Relaxed structures from a DFT study of the reaction SiMe3(NMe2) → SiMe3* + NMe2* (dissociative adsorption) on bare W(110)

They can include metastable forms and reference structures, such as a clean host or a free molecule. Learned potentials proposed many of the starting structures, and made any amorphous part.

A slab (C5H15NSiW64), relaxed in r2SCAN+rVV10 with the first 32 atoms held:
86
Lattice="10.9511 0 0 -3.6504 10.3248 0 0 0 25" pbc="T T F"
W 0.913 1.291 6
W 3.65 1.291 6
W 6.388 1.291 6
W 9.126 1.291 6
W 0 3.872 6
W 2.738 3.872 6
W 5.475 3.872 6
W 8.213 3.872 6
W -0.913 6.453 6
W 1.825 6.453 6
W 4.563 6.453 6
W 7.301 6.453 6
W -1.825 9.034 6
W 0.913 9.034 6
W 3.65 9.034 6
W 6.388 9.034 6
W 0 0 8.235
W 2.738 0 8.235
W 5.476 0 8.235
W 8.213 0 8.235
W -0.913 2.581 8.235
W 1.825 2.581 8.235
W 4.563 2.581 8.235
W 7.301 2.581 8.235
W -1.825 5.162 8.235
W 0.913 5.162 8.235
W 3.65 5.162 8.235
W 6.388 5.162 8.235
W -2.738 7.744 8.235
W 0 7.744 8.235
W 2.738 7.744 8.235
W 5.475 7.744 8.235
W 0.91 1.291 10.471
W 3.653 1.292 10.48
W 6.372 1.302 10.492
W 9.123 1.291 10.473
W 0.001 3.872 10.474
W 2.752 3.862 10.487
W 5.476 3.868 10.481
W 8.213 3.869 10.474
W -0.912 6.452 10.482
W 1.826 6.452 10.474
W 4.562 6.455 10.472
W 7.302 6.455 10.478
W -1.827 9.033 10.478
W 0.915 9.036 10.474
W 3.65 9.036 10.473
W 6.389 9.034 10.479
W -0.91 2.582 12.628
W 1.804 2.574 12.627
W -1.817 5.165 12.642
W 0.907 5.167 12.639
W 3.65 5.185 12.628
W 6.405 5.185 12.611
W 0.001 7.736 12.643
W 2.738 7.742 12.63
W 5.479 7.751 12.643
W -0.927 10.304 12.612
W 1.811 10.318 12.648
W 4.569 10.319 12.622
W 7.294 10.319 12.643
W 7.302 2.597 12.651
W -2.739 7.745 12.65
W 4.565 2.579 12.776
H 7.701 2.169 14.992
H 2.13 2.853 14.972
H 3.482 4.781 14.961
H 2.302 10.069 15.032
N 4.248 2.806 15.159
H 2.814 1.237 15.33
H 5.232 4.691 15.335
C 2.906 2.301 15.538
C 4.262 4.241 15.534
H 7.265 3.693 15.802
C 5.424 0.095 15.934
C 7.207 2.606 15.878
H 0.766 10.003 15.92
Si 5.499 1.936 16.176
H 2.691 2.494 16.596
H 3.997 4.38 16.589
H 7.843 2.302 16.718
H 2.312 9.952 16.767
C 5.09 2.272 17.977
H 4.105 1.915 18.279
H 5.172 3.325 18.251
H 5.824 1.729 18.58

A slab (C5H15NSiW64), relaxed in r2SCAN+rVV10 with the first 32 atoms held:
86
Lattice="10.9511 0 0 -3.6504 10.3248 0 0 0 25" pbc="T T F"
W 0.913 1.291 6
W 3.65 1.291 6
W 6.388 1.291 6
W 9.126 1.291 6
W 0 3.872 6
W 2.738 3.872 6
W 5.475 3.872 6
W 8.213 3.872 6
W -0.913 6.453 6
W 1.825 6.453 6
W 4.563 6.453 6
W 7.301 6.453 6
W -1.825 9.034 6
W 0.913 9.034 6
W 3.65 9.034 6
W 6.388 9.034 6
W 0 0 8.235
W 2.738 0 8.235
W 5.476 0 8.235
W 8.213 0 8.235
W -0.913 2.581 8.235
W 1.825 2.581 8.235
W 4.563 2.581 8.235
W 7.301 2.581 8.235
W -1.825 5.162 8.235
W 0.913 5.162 8.235
W 3.65 5.162 8.235
W 6.388 5.162 8.235
W -2.738 7.744 8.235
W 0 7.744 8.235
W 2.738 7.744 8.235
W 5.475 7.744 8.235
W 0.912 1.292 10.48
W 3.65 1.29 10.478
W 6.389 1.291 10.473
W 9.127 1.291 10.47
W -0.001 3.872 10.473
W 2.739 3.872 10.477
W 5.472 3.871 10.482
W 8.198 3.883 10.486
W 4.578 6.442 10.49
W 7.298 6.448 10.48
W -0.912 6.452 10.474
W 1.825 6.453 10.47
W -1.824 9.036 10.478
W 0.914 9.033 10.477
W 3.652 9.032 10.472
W 6.385 9.035 10.474
W 0.001 0.008 12.64
W 8.213 0.005 12.641
W -0.912 2.578 12.639
W 1.814 2.578 12.637
W 4.56 2.575 12.65
W 7.308 2.57 12.611
W -1.817 5.172 12.631
W 0.907 5.161 12.632
W 3.639 5.16 12.631
W 0.009 7.743 12.643
W 2.735 7.746 12.633
W -2.724 7.759 12.612
W 5.476 7.764 12.626
W -0.913 10.323 12.643
W 1.828 10.313 12.63
W 6.385 5.156 12.795
H 4.335 2.406 14.976
H 8.607 5.413 15.116
H 3.357 5.739 15.061
N 6.486 5.331 15.213
H 5.448 7.196 15.196
H 7.226 7.319 15.214
H 6.032 2.15 15.477
H 7.951 3.809 15.518
C 6.37 6.761 15.602
C 7.824 4.879 15.679
C 5.089 2.622 15.756
C 3.593 5.325 16.053
Si 5.217 4.428 16.18
H 2.778 4.641 16.305
H 4.709 2.093 16.639
H 7.972 5.119 16.738
H 3.556 6.17 16.746
H 6.354 6.881 16.694
C 5.742 4.464 17.983
H 6.577 3.792 18.188
H 5.999 5.454 18.361
H 4.891 4.108 18.571

A slab (C5H15NSiW64), relaxed in r2SCAN+rVV10 with the first 32 atoms held:
86
Lattice="10.9511 0 0 -3.6504 10.3248 0 0 0 25" pbc="T T F"
W 0.913 1.291 6
W 3.65 1.291 6
W 6.388 1.291 6
W 9.126 1.291 6
W 0 3.872 6
W 2.738 3.872 6
W 5.475 3.872 6
W 8.213 3.872 6
W -0.913 6.453 6
W 1.825 6.453 6
W 4.563 6.453 6
W 7.301 6.453 6
W -1.825 9.034 6
W 0.913 9.034 6
W 3.65 9.034 6
W 6.388 9.034 6
W 0 0 8.235
W 2.738 0 8.235
W 5.476 0 8.235
W 8.213 0 8.235
W -0.913 2.581 8.235
W 1.825 2.581 8.235
W 4.563 2.581 8.235
W 7.301 2.581 8.235
W -1.825 5.162 8.235
W 0.913 5.162 8.235
W 3.65 5.162 8.235
W 6.388 5.162 8.235
W -2.738 7.744 8.235
W 0 7.744 8.235
W 2.738 7.744 8.235
W 5.475 7.744 8.235
W 0.916 1.295 10.48
W 3.635 1.302 10.49
W 6.388 1.291 10.471
W 9.126 1.292 10.475
W 0.016 3.861 10.486
W 2.741 3.872 10.482
W 5.474 3.872 10.477
W 8.215 3.871 10.473
W -0.914 6.453 10.471
W 1.825 6.453 10.474
W 4.563 6.453 10.479
W 7.302 6.451 10.481
W -1.822 9.033 10.475
W 0.911 9.036 10.473
W 3.649 9.036 10.478
W 6.387 9.032 10.479
W 8.205 0.001 12.644
W 4.574 2.584 12.631
W 7.307 2.583 12.632
W 10.032 2.572 12.632
W -1.825 5.165 12.64
W 0.906 5.173 12.612
W 6.399 5.166 12.637
W 0.001 7.739 12.642
W 5.476 7.745 12.644
W 8.213 7.735 12.641
W 2.735 7.756 12.631
W -0.912 10.304 12.627
W 1.828 10.322 12.634
W 7.287 10.309 12.614
W 3.652 5.169 12.652
W 1.829 2.587 12.795
H 4.967 2.098 15.048
H 3.914 5.316 14.96
H -0.379 2.342 15.126
H 0.985 0.428 15.216
H 2.764 0.536 15.185
N 1.741 2.41 15.211
H 0.288 3.941 15.523
H 2.223 5.588 15.478
C 1.848 0.978 15.598
C 0.409 2.87 15.685
C 3.165 5.107 15.747
C 4.643 2.399 16.056
Si 3.022 3.302 16.171
H 5.432 3.049 16.445
H 3.561 5.632 16.624
H 1.872 0.857 16.689
H 4.631 1.485 16.655
H 0.266 2.633 16.746
C 2.506 3.269 17.976
H 1.673 3.943 18.184
H 2.246 2.28 18.356
H 3.359 3.623 18.563

A slab (C5H15NSiW64), relaxed in r2SCAN+rVV10 with the first 32 atoms held:
86
Lattice="10.9511 0 0 -3.6504 10.3248 0 0 0 25" pbc="T T F"
W 0.913 1.291 6
W 3.65 1.291 6
W 6.388 1.291 6
W 9.126 1.291 6
W 0 3.872 6
W 2.738 3.872 6
W 5.476 3.872 6
W 8.213 3.872 6
W -0.913 6.453 6
W 1.825 6.453 6
W 4.563 6.453 6
W 7.301 6.453 6
W -1.825 9.034 6
W 0.913 9.034 6
W 3.65 9.034 6
W 6.388 9.034 6
W 0 0 8.235
W 2.738 0 8.235
W 5.476 0 8.235
W 8.213 0 8.235
W -0.913 2.581 8.235
W 1.825 2.581 8.235
W 4.563 2.581 8.235
W 7.301 2.581 8.235
W -1.825 5.162 8.235
W 0.913 5.162 8.235
W 3.65 5.162 8.235
W 6.388 5.162 8.235
W -2.738 7.744 8.235
W 0 7.744 8.235
W 2.738 7.744 8.235
W 5.476 7.744 8.235
W 0.916 1.291 10.48
W 3.634 1.302 10.492
W 6.386 1.291 10.473
W 9.123 1.291 10.472
W 0.014 3.862 10.486
W 2.738 3.868 10.48
W 5.474 3.868 10.474
W 8.215 3.872 10.474
W -0.912 6.452 10.474
W 1.824 6.455 10.472
W 4.564 6.455 10.477
W 7.302 6.451 10.481
W -1.823 9.036 10.473
W 0.912 9.037 10.473
W 3.651 9.034 10.48
W 6.387 9.033 10.477
W 4.566 2.597 12.648
W 7.301 2.583 12.629
W 10.018 2.573 12.627
W 0.913 5.185 12.627
W 3.667 5.184 12.612
W 6.396 5.165 12.642
W 9.12 5.167 12.638
W -0.002 7.743 12.629
W 5.475 7.743 12.65
W 8.214 7.736 12.642
W 2.742 7.752 12.643
W -0.927 10.318 12.648
W 1.831 10.321 12.624
W 4.555 10.32 12.643
W 7.287 10.302 12.612
W 1.828 2.579 12.775
H -0.62 2.866 14.948
H 0.737 4.789 14.947
H 4.948 2.199 15.034
H -0.414 10.092 15.039
N 1.497 2.812 15.156
H 0.056 1.249 15.328
H 2.487 4.694 15.328
C 0.15 2.314 15.526
C 1.515 4.248 15.525
C 2.673 0.1 15.927
C 4.446 2.617 15.924
H 4.502 3.705 15.866
H -1.982 10.006 15.87
Si 2.736 1.939 16.188
H -0.077 2.519 16.579
H 1.245 4.394 16.578
H 5.07 2.3 16.767
H -0.469 9.947 16.773
C 2.291 2.256 17.984
H 1.311 1.866 18.267
H 2.336 3.309 18.266
H 3.03 1.731 18.596

A slab (C5H15NSiW64), relaxed in r2SCAN+rVV10 with the first 32 atoms held:
86
Lattice="10.9511 0 0 -3.6504 10.3248 0 0 0 25" pbc="T T F"
W 0.913 1.291 6
W 3.65 1.291 6
W 6.388 1.291 6
W 9.126 1.291 6
W 0 3.872 6
W 2.738 3.872 6
W 5.475 3.872 6
W 8.213 3.872 6
W -0.913 6.453 6
W 1.825 6.453 6
W 4.563 6.453 6
W 7.301 6.453 6
W -1.825 9.034 6
W 0.913 9.034 6
W 3.65 9.034 6
W 6.388 9.034 6
W 0 0 8.235
W 2.738 0 8.235
W 5.476 0 8.235
W 8.213 0 8.235
W -0.913 2.581 8.235
W 1.825 2.581 8.235
W 4.563 2.581 8.235
W 7.301 2.581 8.235
W -1.825 5.162 8.235
W 0.913 5.162 8.235
W 3.65 5.162 8.235
W 6.388 5.162 8.235
W -2.738 7.744 8.235
W 0 7.744 8.235
W 2.738 7.744 8.235
W 5.475 7.744 8.235
W 0.904 1.295 10.489
W 3.634 1.295 10.481
W 6.381 1.299 10.479
W 9.122 1.293 10.482
W 0.013 3.868 10.48
W 2.744 3.862 10.484
W 5.487 3.864 10.486
W 8.225 3.869 10.469
W -0.907 6.453 10.473
W 1.823 6.454 10.475
W 4.561 6.453 10.469
W 7.303 6.454 10.474
W -1.834 9.037 10.485
W 0.912 9.031 10.467
W 3.647 9.035 10.463
W 6.388 9.037 10.476
W -1.811 5.153 12.627
W 0.91 5.175 12.629
W 3.658 5.184 12.619
W 6.398 5.202 12.61
W -2.725 7.729 12.621
W -0.009 7.734 12.643
W 2.74 7.736 12.633
W 5.466 7.749 12.625
W -0.903 10.306 12.604
W 1.819 10.289 12.607
W 4.543 10.309 12.614
W 1.862 2.589 12.744
W 4.597 2.618 12.701
W 7.29 2.551 12.727
W 10.007 2.584 12.65
W 7.289 10.313 12.743
N 5.929 2.565 14.468
H 2.764 2.773 14.671
H 7.424 9.389 14.663
H 5.84 0.436 14.808
Si 0.245 1.77 14.838
H 6.03 4.682 14.845
C 5.874 1.392 15.356
C 1.951 2.456 15.385
C 5.956 3.723 15.381
C -3.447 10.256 15.378
H -0.964 3.679 15.942
H -2.534 10.027 15.933
H 6.769 1.333 15.99
H 4.988 1.438 16
H 2.441 1.69 15.99
H 9.004 2.207 15.961
H 1.774 3.356 15.978
H 5.034 3.779 15.974
H 6.628 10.12 16.017
C 10.017 2.597 16.078
H 6.816 3.656 16.057
H -0.585 2.374 17.093

A slab (C5H15NSiW64), relaxed in r2SCAN+rVV10 with the first 32 atoms held:
86
Lattice="10.9511 0 0 -3.6504 10.3248 0 0 0 25" pbc="T T F"
W 0.913 1.291 6
W 3.65 1.291 6
W 6.388 1.291 6
W 9.126 1.291 6
W 0 3.872 6
W 2.738 3.872 6
W 5.475 3.872 6
W 8.213 3.872 6
W -0.913 6.453 6
W 1.825 6.453 6
W 4.563 6.453 6
W 7.301 6.453 6
W -1.825 9.034 6
W 0.913 9.034 6
W 3.65 9.034 6
W 6.388 9.034 6
W 0 0 8.235
W 2.738 0 8.235
W 5.476 0 8.235
W 8.213 0 8.235
W -0.913 2.581 8.235
W 1.825 2.581 8.235
W 4.563 2.581 8.235
W 7.301 2.581 8.235
W -1.825 5.162 8.235
W 0.913 5.162 8.235
W 3.65 5.162 8.235
W 6.388 5.162 8.235
W -2.738 7.744 8.235
W 0 7.744 8.235
W 2.738 7.744 8.235
W 5.475 7.744 8.235
W 0.91 1.291 10.472
W 3.653 1.292 10.48
W 6.372 1.302 10.492
W 9.124 1.291 10.473
W 0.001 3.871 10.474
W 2.752 3.862 10.487
W 5.476 3.868 10.481
W 8.213 3.869 10.474
W -0.911 6.452 10.482
W 1.826 6.452 10.474
W 4.562 6.455 10.472
W 7.302 6.454 10.478
W -1.827 9.033 10.477
W 0.915 9.036 10.474
W 3.65 9.036 10.473
W 6.389 9.034 10.48
W -0.91 2.582 12.629
W 1.804 2.574 12.628
W 7.302 2.597 12.65
W -1.817 5.165 12.642
W 0.906 5.167 12.64
W 3.65 5.185 12.628
W 6.405 5.184 12.612
W 0.001 7.736 12.643
W 2.738 7.742 12.63
W 5.479 7.751 12.644
W -0.927 10.304 12.612
W 1.811 10.318 12.648
W 4.569 10.32 12.622
W 7.294 10.319 12.644
W -2.739 7.745 12.651
W 4.566 2.579 12.776
H 7.703 2.174 15
H 2.131 2.857 14.971
H 3.487 4.782 14.966
H 2.309 10.07 15.027
N 4.249 2.805 15.16
H 2.811 1.239 15.331
H 5.238 4.688 15.336
C 2.906 2.303 15.537
C 4.267 4.239 15.537
H 7.267 3.688 15.826
C 5.422 0.091 15.926
C 7.207 2.601 15.89
H 0.764 9.999 15.901
Si 5.498 1.931 16.177
H 2.69 2.498 16.596
H 4.005 4.377 16.593
H 7.839 2.286 16.729
H 2.302 9.943 16.761
C 5.082 2.258 17.979
H 4.095 1.9 18.276
H 5.164 3.31 18.257
H 5.814 1.711 18.581

A slab (C5H15NSiW64), relaxed in r2SCAN+rVV10 with the first 32 atoms held:
86
Lattice="10.9511 0 0 -3.6504 10.3248 0 0 0 25" pbc="T T F"
W 0.913 1.291 6
W 3.65 1.291 6
W 6.388 1.291 6
W 9.126 1.291 6
W 0 3.872 6
W 2.738 3.872 6
W 5.475 3.872 6
W 8.213 3.872 6
W -0.913 6.453 6
W 1.825 6.453 6
W 4.563 6.453 6
W 7.301 6.453 6
W -1.825 9.034 6
W 0.913 9.034 6
W 3.65 9.034 6
W 6.388 9.034 6
W 0 0 8.235
W 2.738 0 8.235
W 5.476 0 8.235
W 8.213 0 8.235
W -0.913 2.581 8.235
W 1.825 2.581 8.235
W 4.563 2.581 8.235
W 7.301 2.581 8.235
W -1.825 5.162 8.235
W 0.913 5.162 8.235
W 3.65 5.162 8.235
W 6.388 5.162 8.235
W -2.738 7.744 8.235
W 0 7.744 8.235
W 2.738 7.744 8.235
W 5.475 7.744 8.235
W 0.91 1.291 10.472
W 3.653 1.292 10.48
W 6.372 1.302 10.492
W 9.124 1.29 10.474
W 0.001 3.872 10.474
W 2.752 3.862 10.487
W 5.476 3.869 10.481
W 8.212 3.869 10.474
W -0.912 6.452 10.481
W 1.826 6.452 10.474
W 4.561 6.455 10.473
W 7.302 6.455 10.478
W -1.826 9.033 10.478
W 0.915 9.036 10.473
W 3.65 9.036 10.474
W 6.389 9.034 10.48
W -0.912 2.582 12.63
W 1.804 2.573 12.626
W 7.303 2.597 12.648
W -1.817 5.164 12.642
W 0.906 5.168 12.638
W 3.65 5.185 12.628
W 6.404 5.184 12.612
W 0.002 7.737 12.644
W 2.736 7.745 12.631
W 5.479 7.752 12.644
W -0.925 10.302 12.612
W 1.811 10.32 12.646
W 4.568 10.32 12.625
W 7.293 10.318 12.643
W -2.739 7.744 12.65
W 4.567 2.578 12.776
H 3.433 4.778 14.933
H 7.698 2.24 15.041
H 2.111 2.84 14.954
H 2.307 10.093 15.084
N 4.229 2.816 15.155
H 2.812 1.23 15.316
H 5.183 4.718 15.328
C 2.89 2.295 15.523
C 4.217 4.254 15.517
H 7.224 3.753 15.843
C 7.183 2.666 15.919
C 5.436 0.127 15.984
H 0.784 10.019 15.989
Si 5.481 1.973 16.197
H 2.663 2.488 16.579
H 3.934 4.399 16.567
H 7.805 2.372 16.774
H 2.338 10.013 16.824
C 5.038 2.326 17.986
H 5.072 3.386 18.238
H 4.063 1.934 18.283
H 5.784 1.825 18.609

A slab (C5H15NSiW64), relaxed in r2SCAN+rVV10 with the first 32 atoms held:
86
Lattice="10.9511 0 0 -3.6504 10.3248 0 0 0 25" pbc="T T F"
W 0.913 1.291 6
W 3.65 1.291 6
W 6.388 1.291 6
W 9.126 1.291 6
W 0 3.872 6
W 2.738 3.872 6
W 5.475 3.872 6
W 8.213 3.872 6
W -0.913 6.453 6
W 1.825 6.453 6
W 4.563 6.453 6
W 7.301 6.453 6
W -1.825 9.034 6
W 0.913 9.034 6
W 3.65 9.034 6
W 6.388 9.034 6
W 0 0 8.235
W 2.738 0 8.235
W 5.476 0 8.235
W 8.213 0 8.235
W -0.913 2.581 8.235
W 1.825 2.581 8.235
W 4.563 2.581 8.235
W 7.301 2.581 8.235
W -1.825 5.162 8.235
W 0.913 5.162 8.235
W 3.65 5.162 8.235
W 6.388 5.162 8.235
W -2.738 7.744 8.235
W 0 7.744 8.235
W 2.738 7.744 8.235
W 5.475 7.744 8.235
W 0.912 1.292 10.474
W 3.653 1.295 10.481
W 6.373 1.302 10.49
W 9.126 1.29 10.471
W 0.001 3.871 10.473
W 2.754 3.861 10.487
W 5.479 3.872 10.483
W 8.211 3.872 10.477
W -0.912 6.451 10.481
W 1.824 6.453 10.471
W 4.563 6.453 10.473
W 7.301 6.453 10.479
W -1.826 9.032 10.479
W 0.915 9.033 10.475
W 3.649 9.036 10.473
W 6.387 9.035 10.478
W 10.942 0.001 12.643
W -0.906 2.583 12.632
W 1.818 2.571 12.632
W 7.313 2.583 12.631
W -1.814 5.166 12.637
W 0.912 5.165 12.64
W 3.643 5.173 12.612
W -2.737 7.746 12.643
W -0.001 7.735 12.641
W 2.739 7.739 12.642
W 5.473 7.756 12.63
W -0.928 10.309 12.614
W 1.826 10.304 12.627
W 4.566 10.322 12.633
W 6.391 5.17 12.652
W 4.567 2.589 12.795
H 7.649 2.045 15.047
H 6.633 5.337 14.952
H 2.362 2.327 15.128
H 3.743 0.424 15.221
H 5.521 0.548 15.184
N 4.482 2.413 15.211
H 3.016 3.932 15.521
H 4.94 5.596 15.472
C 4.602 0.982 15.6
C 3.146 2.863 15.685
C 5.885 5.122 15.74
C 7.381 2.422 16.046
Si 5.756 3.317 16.168
H 8.187 3.098 16.344
H 6.279 5.652 16.615
H 4.632 0.862 16.691
H 7.403 1.552 16.709
H 3.007 2.627 16.747
C 5.242 3.287 17.975
H 4.407 3.958 18.182
H 4.988 2.298 18.359
H 6.096 3.646 18.557

A slab (C5H15NSiW64), relaxed in r2SCAN+rVV10 with the first 32 atoms held:
86
Lattice="10.9511 0 0 -3.6504 10.3248 0 0 0 25" pbc="T T F"
W 0.913 1.291 6
W 3.65 1.291 6
W 6.388 1.291 6
W 9.126 1.291 6
W 0 3.872 6
W 2.738 3.872 6
W 5.476 3.872 6
W 8.213 3.872 6
W -0.913 6.453 6
W 1.825 6.453 6
W 4.563 6.453 6
W 7.301 6.453 6
W -1.825 9.034 6
W 0.913 9.034 6
W 3.65 9.034 6
W 6.388 9.034 6
W 0 0 8.235
W 2.738 0 8.235
W 5.476 0 8.235
W 8.213 0 8.235
W -0.913 2.581 8.235
W 1.825 2.581 8.235
W 4.563 2.581 8.235
W 7.301 2.581 8.235
W -1.825 5.162 8.235
W 0.913 5.162 8.235
W 3.65 5.162 8.235
W 6.388 5.162 8.235
W -2.738 7.744 8.235
W 0 7.744 8.235
W 2.738 7.744 8.235
W 5.476 7.744 8.235
W 0.914 1.293 10.474
W 3.651 1.294 10.48
W 6.374 1.3 10.487
W 9.125 1.29 10.474
W 0.002 3.872 10.473
W 2.754 3.86 10.492
W 5.472 3.871 10.48
W 8.216 3.871 10.472
W -0.913 6.454 10.48
W 1.825 6.451 10.473
W 4.561 6.451 10.474
W 7.302 6.454 10.477
W -1.826 9.033 10.477
W 0.914 9.032 10.472
W 3.65 9.035 10.474
W 6.387 9.035 10.481
W -0.913 2.58 12.63
W 1.823 2.565 12.647
W 7.322 2.589 12.626
W -1.818 5.168 12.643
W 0.907 5.167 12.623
W 3.665 5.17 12.647
W 6.402 5.185 12.612
W -2.737 7.743 12.65
W -0.003 7.735 12.643
W 2.739 7.745 12.63
W 5.474 7.751 12.642
W -0.929 10.304 12.611
W 1.825 10.303 12.627
W 4.569 10.321 12.638
W 7.293 10.323 12.642
W 4.559 2.584 12.776
H 5.648 0.375 14.953
H 7.005 2.294 14.954
H 1.432 2.975 15.044
H 3.149 5.403 15.045
N 4.888 2.352 15.157
H 3.897 0.47 15.327
H 6.332 3.913 15.327
C 4.869 0.916 15.528
C 6.235 2.848 15.528
H 1.881 1.465 15.865
C 1.938 2.553 15.928
C 3.717 5.066 15.928
H 4.723 5.482 15.865
Si 3.65 3.227 16.189
H 5.135 0.771 16.582
H 6.46 2.647 16.583
H 1.32 2.866 16.777
H 3.217 5.545 16.779
C 4.096 2.911 17.985
H 4.055 1.857 18.266
H 5.074 3.303 18.268
H 3.355 3.433 18.596
